Relaxed structures: F-43m AlAs(110) on Ia-3 In2O3(110)

6 cells of AlAs(110) on 2 of In2O3(110), with [1-1-1] along [001]; the film is strained by +3.4% and +3.4% in the plane and −1.7% along its normal. The learned potential PET-MAD placed the film on the substrate, for up to three pairs of terminations. DFT then relaxed up to 6 Å on each side of the interface, with the rest of the substrate held and the rest of the film rigid, and the same atoms of each slab alone.

The interface (54 Al, 54 As, 96 In and 144 O atoms), relaxed in r2SCAN+rVV10:
348
Lattice="5.8603 8.2877 0 -11.7205 8.2877 0 0 0 51.2" pbc="T T F"
O 0.902 1.306 6.745
O -8.47 7.02 6.737
O 0.32 7.02 6.737
O -2.028 9.594 6.745
O -6.302 9.345 6.845
O 2.488 9.345 6.845
O -5.127 4.838 6.915
O -8.057 13.126 6.915
In -1.245 1.299 7.045
In -3.992 3.086 6.961
O -1.945 3.384 6.991
In -7.1 5.518 7.011
In 1.691 5.518 7.011
O -3.79 7.516 7.035
O 5 7.516 7.035
In -4.175 9.586 7.045
In -6.922 11.373 6.961
O -4.875 11.672 6.991
In -10.474 7.495 7.183
In -1.684 7.495 7.183
O 0.865 4.147 8.326
O -2.065 12.435 8.326
In -7.508 8.443 8.362
In 1.282 8.443 8.362
O -8.117 10.607 8.482
O 0.674 10.607 8.482
O -2.239 5.867 8.614
In -4.367 6.233 8.602
O -5.169 14.155 8.614
In -7.297 14.521 8.602
In 1.469 2.082 8.66
In -1.461 10.369 8.66
O -6.5 6.598 8.757
O 2.29 6.598 8.757
In -1.246 4.022 8.909
In -4.176 12.309 8.909
O -0.659 1.901 9.043
O -9.587 8.3 9.012
O -0.797 8.3 9.012
O -3.589 10.189 9.043
In -7.112 5.042 10.246
In 1.678 5.042 10.246
O -4.901 4.952 10.321
O -3.775 7.529 10.306
O 5.016 7.529 10.306
O -6.718 9.045 10.302
O 2.072 9.045 10.302
O -7.832 13.239 10.321
In -1.663 6.976 10.472
In -7.524 11.123 10.509
In 1.266 11.123 10.509
In -4.593 15.264 10.472
O 1.969 2.919 10.636
O -2.512 3.258 10.573
O -0.416 5.165 10.623
O -0.962 11.207 10.636
O -5.442 11.546 10.573
O -3.346 13.452 10.623
In -4.609 9.459 10.733
In 4.182 9.459 10.733
O -9.481 8.175 11.936
O -0.69 8.175 11.936
O -6.818 6.181 11.999
O 1.973 6.181 11.999
In -4.592 6.355 12.018
In 4.199 6.355 12.018
O -0.429 2.224 12.195
O -3.359 10.512 12.195
In -1.465 4.144 12.259
O -2.501 6.064 12.323
In -7.325 8.288 12.259
In 1.465 8.288 12.259
In -4.395 12.431 12.259
O -5.431 14.351 12.323
In -10.059 10.221 12.5
In -1.269 10.221 12.5
O -7.833 10.394 12.519
O 0.957 10.394 12.519
O -5.17 8.401 12.582
O 3.62 8.401 12.582
In -10.059 7.113 13.813
In -1.269 7.113 13.813
O -2.501 3.129 13.89
O -4.903 5.387 13.894
O -5.431 11.416 13.89
O -7.833 13.675 13.894
O -0.429 5.049 13.954
O -3.36 13.336 13.954
In -1.269 1.314 14.053
In -7.129 5.458 14.053
In 1.662 5.458 14.053
In -4.199 9.601 14.053
O 1.973 3.35 14.153
O -7.937 7.533 14.213
O 0.853 7.533 14.213
O -10.867 9.045 14.217
O -2.077 9.045 14.217
O -0.957 11.638 14.153
In -4.592 3.247 14.294
In -7.522 11.534 14.294
O -5.007 8.286 15.524
O 3.783 8.286 15.524
In -1.662 4.283 15.607
O -2.24 6.439 15.588
In -4.592 12.57 15.607
O -5.17 14.727 15.588
In 1.465 2.072 15.848
In -4.395 6.216 15.848
In 4.395 6.216 15.848
O -8.1 10.023 15.784
O 0.69 10.023 15.784
In -1.465 10.36 15.848
O -0.69 2.408 15.911
O -3.62 10.696 15.911
O -6.551 5.992 16.107
O 2.24 5.992 16.107
In -7.129 8.149 16.088
In 1.662 8.149 16.088
O -3.783 4.146 16.171
O -6.714 12.434 16.171
In -1.269 0.897 17.401
In -4.199 9.185 17.401
O 2.077 3.387 17.478
O -0.853 4.899 17.482
O -10.763 9.082 17.542
O -1.973 9.082 17.542
O -0.853 11.675 17.478
O -3.783 13.186 17.482
In -1.662 6.974 17.642
In -7.522 11.118 17.642
In 1.269 11.118 17.642
In -4.592 15.261 17.642
O -8.361 7.383 17.742
O 0.429 7.383 17.742
O -3.887 7.044 17.802
O 4.903 7.044 17.802
O -6.29 9.303 17.805
O 2.501 9.303 17.805
In -7.522 5.319 17.883
In 1.269 5.319 17.883
O -3.62 4.031 19.113
O -6.551 12.319 19.113
O -0.957 2.037 19.177
In 1.269 2.211 19.196
O -3.887 10.325 19.177
In -1.662 10.498 19.196
In -1.465 4.144 19.436
O -6.29 6.368 19.373
O 2.501 6.368 19.373
In -7.325 8.288 19.436
In 1.465 8.288 19.436
In -4.395 12.431 19.436
O -8.361 10.208 19.5
O 0.429 10.208 19.5
In -4.199 6.077 19.677
O -1.973 6.25 19.696
In -7.129 14.364 19.677
O -4.903 14.538 19.696
O 0.69 4.257 19.76
O -2.24 12.545 19.76
In -4.199 2.969 20.99
In -7.129 11.257 20.99
O -8.361 7.272 21.067
O 0.429 7.272 21.067
O -6.29 9.192 21.131
O 2.501 9.192 21.131
O -10.763 9.531 21.071
O -1.973 9.531 21.071
In -1.269 1.314 21.231
In -7.129 5.458 21.231
In 1.662 5.458 21.231
In -4.199 9.601 21.231
O -3.887 7.494 21.33
O 4.903 7.494 21.33
O -2.077 3.389 21.39
O -5.007 4.901 21.394
O -5.007 11.677 21.39
O -7.937 13.189 21.394
In -10.452 7.391 21.471
In -1.662 7.391 21.471
O 0.888 4.128 22.719
In -7.525 8.426 22.729
O -2.122 12.452 22.709
In 1.242 8.432 22.804
O -8.089 10.584 22.761
O 0.703 10.575 22.784
O -2.216 5.897 23.006
In -4.386 6.218 23.031
O -6.557 6.559 23.049
In -10.251 10.35 23
In -1.464 10.368 23.014
O -5.179 14.159 22.977
In -7.33 14.491 22.983
O -0.696 1.812 23.247
O 2.244 6.574 23.166
In -1.256 4.019 23.269
O -9.648 8.287 23.325
O -0.868 8.294 23.288
O -3.624 10.156 23.302
In -4.225 12.274 23.304
In -7.143 5.062 24.543
In 1.71 4.974 24.625
O -3.861 7.537 24.647
O -6.674 9.06 24.57
O -4.874 4.935 24.682
O 4.991 7.445 24.694
O -7.825 13.192 24.662
In -1.641 7.059 24.846
O 1.952 9.048 24.799
In -7.467 11.08 24.836
In 1.256 11.171 24.835
In -4.585 15.249 24.795
O -2.484 3.183 24.879
O -0.992 11.26 24.939
O -0.312 5.19 25.002
In -4.612 9.431 25.042
In 4.084 9.367 24.954
O -9.638 11.143 24.963
O -5.4 11.53 25.045
O -3.443 13.43 25.059
O -0.781 8.619 26.018
O -0.383 1.881 26.22
O -6.719 6.206 26.188
O -9.468 8.055 26.208
In 4.235 6.257 26.301
In -7.377 8.076 26.331
In -4.6 6.338 26.422
In -1.19 3.752 26.583
O -2.467 6.409 26.61
In -10.1 10.028 26.661
O -3.517 10.21 26.724
In 1.156 8.505 26.788
In -1.437 10.394 26.797
In -4.31 12.491 26.808
O -7.786 10.085 26.895
O 2.484 5.429 27.005
O 3.346 8.255 26.977
O -5.288 8.392 27.108
O 0.876 10.697 27.095
O -5.538 14.516 27.091
Al -1.844 5.683 28.086
Al -4.333 9.457 28.152
As -1.897 12.525 28.368
Al -5.427 15.582 28.548
Al 0.548 11.671 28.565
Al 2.293 5.917 28.695
As 0.145 6.986 28.735
Al -7.647 9.884 28.667
As 3.845 7.982 28.802
As -5.716 11.339 28.825
As -4.13 5.415 28.852
As -10.033 9.446 29.106
As -7.016 7.715 30.319
As -3.103 8.862 30.329
As -1.186 3.584 30.416
Al -2.475 13.782 30.466
Al -4.665 6.933 30.642
Al -0.629 8.319 30.598
Al 3.318 9.803 30.561
As 0.847 10.311 30.58
As -4.916 14.431 30.635
As 2.835 4.618 30.658
Al 1.091 2.796 30.783
Al -6.404 12.484 30.799
Al -3.543 10.309 32.395
Al -1.645 4.796 32.48
Al 2.272 6.21 32.498
As -0.166 6.852 32.528
As 3.782 8.239 32.459
Al -7.488 8.92 32.457
Al 0.347 11.76 32.525
As -2.074 12.387 32.476
Al -5.498 15.909 32.536
As -4.065 5.496 32.554
As -9.895 9.611 32.604
As -5.968 10.921 32.597
Al 1.312 2.755 34.478
As -1.118 3.413 34.478
As 2.789 4.794 34.478
Al -4.548 6.899 34.478
As -6.978 7.557 34.478
Al -0.641 8.28 34.478
As -3.071 8.938 34.478
Al 3.266 9.662 34.478
As 0.836 10.319 34.478
Al -6.501 12.424 34.478
Al -2.594 13.806 34.478
As -5.025 14.463 34.478
Al -1.618 4.827 36.448
As -4.048 5.485 36.448
Al 2.289 6.208 36.448
As -0.141 6.866 36.448
As 3.766 8.248 36.448
Al -7.478 8.971 36.448
As -9.908 9.629 36.448
Al -3.571 10.352 36.448
As -6.001 11.01 36.448
Al 0.336 11.734 36.448
As -2.094 12.391 36.448
Al -5.524 15.877 36.448
Al 1.312 2.755 38.418
As -1.118 3.413 38.418
As 2.789 4.794 38.418
Al -4.548 6.899 38.418
As -6.978 7.557 38.418
Al -0.641 8.28 38.418
As -3.071 8.938 38.418
Al 3.266 9.662 38.418
As 0.836 10.319 38.418
Al -6.501 12.424 38.418
Al -2.594 13.806 38.418
As -5.025 14.463 38.418
Al -1.623 4.837 40.372
As -4.058 5.506 40.397
Al 2.283 6.218 40.372
As -0.151 6.887 40.397
As 3.756 8.269 40.397
Al -7.484 8.98 40.372
As -9.918 9.65 40.397
Al -3.577 10.362 40.372
As -6.011 11.031 40.397
Al 0.33 11.743 40.372
As -2.105 12.413 40.397
Al -5.53 15.887 40.372
Al 1.319 2.748 42.429
As -1.11 3.401 42.351
As 2.796 4.782 42.351
Al -4.542 6.891 42.429
As -6.971 7.545 42.351
Al -0.635 8.273 42.429
As -3.064 8.926 42.351
Al 3.272 9.654 42.429
As 0.843 10.307 42.351
Al -6.495 12.417 42.429
Al -2.588 13.798 42.429
As -5.017 14.451 42.351
Al -1.758 5.225 43.832
Al 2.149 6.606 43.832
Al -7.618 9.369 43.832
Al -3.712 10.75 43.832
Al 0.195 12.131 43.832
Al -5.665 16.275 43.832
As -4.089 5.613 44.479
As -0.182 6.994 44.479
As 3.725 8.375 44.479
As -9.949 9.756 44.479
As -6.042 11.138 44.479
As -2.135 12.519 44.479

The strained slab of F-43m AlAs(110) alone (54 Al and 54 As atoms), relaxed in r2SCAN+rVV10:
108
Lattice="5.8603 8.2877 0 -11.7205 8.2877 0 0 0 30.24" pbc="T T F"
As -4.087 5.599 7.093
As -0.181 6.981 7.09
As 3.725 8.362 7.09
As -9.948 9.743 7.092
As -6.04 11.123 7.091
As -2.134 12.506 7.09
Al -1.754 5.216 7.742
Al 2.152 6.597 7.743
Al -7.615 9.359 7.743
Al -3.707 10.741 7.743
Al 0.199 12.122 7.742
Al -5.663 16.267 7.743
Al 1.326 2.743 9.137
Al -4.535 6.886 9.139
Al -0.628 8.267 9.137
Al 3.279 9.649 9.137
Al -6.488 12.411 9.137
Al -2.581 13.792 9.137
As -1.104 3.39 9.218
As 2.804 4.772 9.218
As -6.964 7.535 9.218
As -3.057 8.915 9.218
As 0.85 10.297 9.217
As -5.011 14.441 9.218
Al -1.614 4.831 11.196
As -4.049 5.5 11.17
Al 2.294 6.213 11.196
As -0.141 6.882 11.169
As 3.766 8.264 11.169
Al -7.474 8.975 11.196
As -9.909 9.645 11.169
Al -3.566 10.356 11.196
As -6.001 11.026 11.17
Al 0.34 11.737 11.196
As -2.095 12.408 11.169
Al -5.52 15.881 11.196
Al 1.32 2.749 13.15
As -1.111 3.406 13.149
As 2.796 4.788 13.149
Al -4.541 6.893 13.15
As -6.971 7.55 13.149
Al -0.634 8.274 13.15
As -3.064 8.932 13.149
Al 3.273 9.655 13.15
As 0.843 10.313 13.149
Al -6.494 12.418 13.15
Al -2.587 13.799 13.15
As -5.018 14.457 13.149
Al -1.611 4.821 15.119
As -4.041 5.479 15.119
Al 2.296 6.202 15.119
As -0.134 6.86 15.119
As 3.773 8.241 15.119
Al -7.471 8.964 15.119
As -9.901 9.622 15.119
Al -3.564 10.346 15.119
As -5.994 11.004 15.119
Al 0.343 11.727 15.119
As -2.087 12.385 15.119
Al -5.517 15.871 15.119
Al 1.32 2.749 17.089
As -1.111 3.406 17.089
As 2.796 4.788 17.089
Al -4.541 6.893 17.089
As -6.971 7.55 17.089
Al -0.634 8.274 17.089
As -3.064 8.932 17.089
Al 3.273 9.655 17.089
As 0.843 10.313 17.089
Al -6.494 12.418 17.089
Al -2.587 13.799 17.089
As -5.018 14.457 17.089
Al -1.616 4.83 19.043
Al 2.29 6.212 19.043
Al -7.477 8.974 19.043
Al -3.57 10.355 19.043
Al 0.337 11.737 19.043
Al -5.523 15.88 19.043
As -4.051 5.5 19.068
As -0.144 6.881 19.068
As 3.763 8.262 19.068
As -9.911 9.644 19.068
As -6.004 11.025 19.068
As -2.098 12.406 19.068
As -1.103 3.394 21.022
As 2.803 4.776 21.022
As -6.964 7.538 21.022
As -3.057 8.919 21.022
As 0.85 10.301 21.022
As -5.01 14.445 21.022
Al 1.326 2.741 21.1
Al -4.535 6.885 21.1
Al -0.628 8.266 21.1
Al 3.279 9.647 21.1
Al -6.488 12.41 21.1
Al -2.581 13.791 21.1
Al -1.751 5.218 22.503
Al 2.156 6.6 22.503
Al -7.611 9.362 22.503
Al -3.704 10.743 22.503
Al 0.202 12.125 22.503
Al -5.658 16.269 22.503
As -4.082 5.606 23.15
As -0.175 6.987 23.15
As 3.732 8.369 23.15
As -9.942 9.75 23.15
As -6.035 11.131 23.15
As -2.128 12.512 23.15

The interface (54 Al, 54 As, 96 In and 144 O atoms), relaxed in r2SCAN+rVV10:
348
Lattice="5.8603 8.2877 0 -11.7205 8.2877 0 0 0 51.2" pbc="T T F"
O -3.553 4.043 6.692
O -6.483 12.331 6.692
O -0.819 2.082 6.75
O -3.749 10.369 6.75
O -6.125 6.654 6.921
O 2.666 6.654 6.921
O -8.45 10.033 6.922
O 0.341 10.033 6.922
In 1.256 2.319 6.99
In -1.674 10.606 6.99
In -1.455 4.167 7.112
In -7.332 8.286 7.105
In 1.458 8.286 7.105
In -4.385 12.454 7.112
O 0.714 4.318 7.204
O -2.014 6.248 7.225
O -2.216 12.606 7.204
O -4.945 14.536 7.225
In -4.141 6.015 7.281
In -7.071 14.303 7.281
In -7.147 11.259 8.433
In 1.644 11.259 8.433
O -8.372 7.234 8.619
O 0.418 7.234 8.619
In -7.124 5.467 8.694
In 1.667 5.467 8.694
O -6.305 9.247 8.677
O 2.485 9.247 8.677
O -10.742 9.484 8.714
O -1.951 9.484 8.714
In -1.257 1.316 8.768
In -4.188 9.604 8.768
O -5.062 4.884 8.923
O -3.89 7.501 8.917
O 4.901 7.501 8.917
O -7.992 13.172 8.923
O -2.092 3.355 8.999
In -1.678 7.342 9.014
O -5.022 11.643 8.999
In -4.608 15.63 9.014
O 0.862 4.142 10.214
O -2.068 12.43 10.214
O -8.1 10.582 10.274
O 0.691 10.582 10.274
In -7.53 8.429 10.351
In 1.261 8.429 10.351
O -2.258 5.861 10.517
O -5.188 14.149 10.517
In -4.413 6.213 10.577
In 4.378 6.213 10.577
O -6.556 6.554 10.613
O 2.234 6.554 10.613
In -10.249 10.348 10.611
In -1.459 10.348 10.611
O -0.678 1.843 10.845
In -1.255 3.996 10.827
O -3.608 10.131 10.845
In -4.185 12.284 10.827
O -9.623 8.263 10.898
O -0.832 8.263 10.898
In -7.129 5.041 12.118
In 1.662 5.041 12.118
O -3.783 7.531 12.196
O 5.007 7.531 12.196
O -6.713 9.043 12.199
O 2.077 9.043 12.199
O -4.903 4.938 12.259
O -7.833 13.225 12.259
In -1.662 6.974 12.359
In -7.522 11.118 12.359
In 1.269 11.118 12.359
In -4.592 15.261 12.359
O 1.973 2.9 12.519
O -2.501 3.239 12.459
O -0.429 5.159 12.523
O -0.957 11.188 12.519
O -5.431 11.527 12.459
O -3.36 13.447 12.523
In -1.662 1.175 12.6
In -4.592 9.463 12.6
O -9.481 8.175 13.83
O -0.69 8.175 13.83
O -6.818 6.181 13.894
O 1.973 6.181 13.894
In -4.592 6.355 13.913
In 4.199 6.355 13.913
O -0.429 2.224 14.09
O -3.359 10.512 14.09
In -1.465 4.144 14.154
O -2.501 6.064 14.217
In -7.325 8.288 14.154
In 1.465 8.288 14.154
In -4.395 12.431 14.154
O -5.431 14.351 14.217
In -10.059 10.221 14.394
In -1.269 10.221 14.394
O -7.833 10.394 14.413
O 0.957 10.394 14.413
O -5.17 8.401 14.477
O 3.62 8.401 14.477
In -10.059 7.113 15.707
In -1.269 7.113 15.707
O -2.501 3.129 15.784
O -0.429 5.049 15.848
O -4.903 5.387 15.788
O -5.431 11.416 15.784
O -3.36 13.336 15.848
O -7.833 13.675 15.788
In -1.269 1.314 15.948
In -7.129 5.458 15.948
In 1.662 5.458 15.948
In -4.199 9.601 15.948
O 1.973 3.35 16.048
O -0.957 11.638 16.048
O -7.937 7.533 16.108
O 0.853 7.533 16.108
O -10.867 9.045 16.111
O -2.077 9.045 16.111
In -4.592 3.247 16.189
In -7.522 11.534 16.189
O -5.007 8.286 17.419
O 3.783 8.286 17.419
In -1.662 4.283 17.502
O -2.24 6.439 17.483
In -4.592 12.57 17.502
O -5.17 14.727 17.483
In 1.465 2.072 17.742
In -4.395 6.216 17.742
In 4.395 6.216 17.742
O -8.1 10.023 17.678
O 0.69 10.023 17.678
In -1.465 10.36 17.742
O -0.69 2.408 17.806
O -3.62 10.696 17.806
O -6.551 5.992 18.002
O 2.24 5.992 18.002
In -7.129 8.149 17.983
In 1.662 8.149 17.983
O -3.783 4.146 18.066
O -6.714 12.434 18.066
In -1.269 0.897 19.296
In -4.199 9.185 19.296
O 2.077 3.387 19.373
O -0.853 4.899 19.377
O -10.763 9.082 19.437
O -1.973 9.082 19.437
O -0.853 11.675 19.373
O -3.783 13.186 19.377
In -1.662 6.974 19.537
In -7.522 11.118 19.537
In 1.269 11.118 19.537
In -4.592 15.261 19.537
O -8.361 7.383 19.636
O 0.429 7.383 19.636
O -3.887 7.044 19.696
O 4.903 7.044 19.696
O -6.29 9.303 19.7
O 2.501 9.303 19.7
In -7.522 5.319 19.777
In 1.269 5.319 19.777
O -3.62 4.031 21.008
O -6.551 12.319 21.008
O -0.957 2.037 21.071
In 1.269 2.211 21.09
O -3.887 10.325 21.071
In -1.662 10.498 21.09
In -1.465 4.144 21.331
O -6.29 6.368 21.267
O 2.501 6.368 21.267
In -7.325 8.288 21.331
In 1.465 8.288 21.331
In -4.395 12.431 21.331
O -8.361 10.208 21.395
O 0.429 10.208 21.395
In -4.199 6.077 21.572
O -1.973 6.25 21.59
In -7.129 14.364 21.572
O -4.903 14.538 21.59
O 0.69 4.257 21.654
O -2.24 12.545 21.654
In -4.152 2.967 22.824
In -7.152 11.257 22.843
O -8.353 7.243 23.007
O 0.383 7.292 22.978
O -6.294 9.175 23.019
O -10.735 9.538 22.977
O -1.998 9.524 22.978
In -1.249 1.324 23.116
In -7.11 5.447 23.13
In 1.637 5.463 23.09
O 2.498 9.213 23.059
In -4.222 9.568 23.068
O 4.889 7.5 23.175
O -2.061 3.45 23.322
In -10.477 7.423 23.326
O -5.02 11.653 23.26
O -7.978 13.191 23.263
O -4.996 4.868 23.35
O -3.875 7.443 23.352
In -1.69 7.379 23.387
In 1.186 8.455 24.641
O 0.614 10.547 24.564
O -8.19 10.585 24.554
O 0.874 4.235 24.656
In -7.559 8.408 24.655
O -2.053 12.491 24.737
O -5.195 14.179 24.79
In 4.32 6.18 24.868
In -1.523 10.396 24.909
In -4.394 6.112 24.994
O 2.186 6.69 24.952
In -10.246 10.37 24.967
In -4.174 12.379 25.031
O -0.615 1.871 25.128
O -6.49 6.523 25.084
O -3.636 10.152 25.137
O -2.222 5.93 25.151
In -1.202 3.975 25.252
O -9.67 8.246 25.309
O -0.918 8.373 25.315
O 4.851 7.621 26.237
In 1.621 5.332 26.436
O -6.771 9.193 26.381
In 1.334 11.144 26.403
O -8.088 13.146 26.448
O -2.531 3.079 26.596
In -7.222 5.185 26.635
In -7.544 11.155 26.565
In -4.873 15.294 26.593
In -4.826 9.631 26.717
O -5.411 11.79 26.668
In -1.76 7.191 26.832
In 4.136 9.428 26.82
O -4.684 4.912 26.868
O 1.877 9.023 26.892
O -0.906 11.241 27.011
O -9.516 10.667 27.097
O -3.465 13.434 27.083
O 0.118 4.136 27.223
O -3.708 7.863 27.331
Al 1.109 3.113 28.225
Al -4.563 12.476 28.188
Al 1.13 8.756 28.494
As -0.026 6.664 28.604
Al -4.784 4.755 28.674
As -6.413 6.524 28.819
As -0.208 10.857 28.808
As -6.014 14.304 28.842
Al -4.509 8.022 28.933
As -0.419 1.509 29.031
As -5.463 10.287 29.268
Al -10.79 7.934 29.609
As 2.524 4.106 30.311
As -3.092 4.365 30.486
Al 3.875 6.261 30.489
As 2.547 8.43 30.548
As -3.232 12.55 30.52
Al -1.496 6.318 30.615
Al -7.548 10.5 30.561
Al -1.844 10.543 30.681
Al -1.898 2.171 30.769
Al -7.641 6.212 30.841
As -2.954 8.292 30.754
As -8.861 8.378 30.848
Al 1.254 4.191 32.5
Al -4.607 4.283 32.528
Al -4.691 12.545 32.519
As -6.226 14.596 32.486
As -0.268 2.201 32.621
As -0.15 6.254 32.635
Al -4.656 8.42 32.577
Al 1.154 8.378 32.578
As -6.119 10.483 32.599
As -0.209 10.493 32.551
As -6.026 6.322 32.658
Al -10.61 8.396 32.652
Al -1.746 2.177 34.546
As -3.176 4.249 34.545
As 2.684 4.249 34.545
Al -7.606 6.321 34.546
Al -1.746 6.321 34.546
Al 4.114 6.321 34.546
As -9.037 8.393 34.545
As -3.176 8.393 34.545
As 2.684 8.393 34.545
Al -7.606 10.465 34.546
Al -1.746 10.465 34.546
As -3.176 12.536 34.545
As -0.246 2.177 36.515
Al -4.676 4.249 36.516
Al 1.184 4.249 36.516
As -6.106 6.321 36.515
As -0.246 6.321 36.515
Al -10.537 8.393 36.516
Al -4.676 8.393 36.516
Al 1.184 8.393 36.516
As -6.106 10.465 36.515
As -0.246 10.465 36.515
Al -4.676 12.537 36.516
As -6.106 14.608 36.515
Al -1.746 2.177 38.485
As -3.176 4.249 38.485
As 2.684 4.249 38.485
Al -7.606 6.321 38.485
Al -1.746 6.321 38.485
Al 4.114 6.321 38.485
As -9.037 8.393 38.485
As -3.176 8.393 38.485
As 2.684 8.393 38.485
Al -7.606 10.465 38.485
Al -1.746 10.465 38.485
As -3.176 12.536 38.485
Al -4.687 4.251 40.439
Al 1.173 4.251 40.439
Al -10.547 8.395 40.439
Al -4.687 8.395 40.439
Al 1.173 8.395 40.439
Al -4.687 12.539 40.439
As -0.27 2.179 40.464
As -6.13 6.323 40.464
As -0.27 6.323 40.464
As -6.13 10.467 40.464
As -0.27 10.467 40.464
As -6.13 14.611 40.464
As -3.162 4.246 42.419
As 2.698 4.246 42.419
As -9.023 8.39 42.419
As -3.162 8.39 42.419
As 2.698 8.39 42.419
As -3.162 12.534 42.419
Al -1.737 2.174 42.497
Al -7.597 6.318 42.497
Al -1.737 6.318 42.497
Al 4.123 6.318 42.497
Al -7.597 10.461 42.497
Al -1.737 10.461 42.497
Al -5.098 4.249 43.899
Al 0.762 4.249 43.899
Al -10.958 8.393 43.899
Al -5.098 8.393 43.899
Al 0.762 8.393 43.899
Al -5.098 12.536 43.899
As -0.38 2.173 44.547
As -6.24 6.317 44.547
As -0.38 6.317 44.547
As -6.24 10.461 44.547
As -0.38 10.461 44.547
As -6.24 14.605 44.547
